Relaxed structures: BiITe on PtTeS

In the stack, the two sheets are strained by up to about 3% to share a cell.

The stack (Bi3I3Pt4S4Te7), relaxed in r2SCAN+rVV10:
21
Lattice="7.528 0 0 -3.764 6.5195 0 0 0 23.8007" pbc="T T F"
Te 1.881 1.081 7.004
Te 5.649 1.09 7.002
Te 0.001 4.347 7.007
Te 3.761 4.348 7.005
Pt 3.766 0.002 8.442
Pt 7.527 0 8.444
Pt -1.883 3.26 8.444
Pt 1.882 3.257 8.443
S -1.876 5.445 9.638
S 1.884 5.419 9.647
S -0.009 2.175 9.651
S 3.766 2.175 9.658
Te 5.325 0.181 13.003
Te 1.572 2.344 13
Te -2.204 4.504 13.011
Bi 0.309 0.172 14.724
Bi 4.075 2.343 14.722
Bi 0.311 4.515 14.723
I 2.817 0.167 16.808
I -0.941 2.343 16.808
I 2.817 4.519 16.808
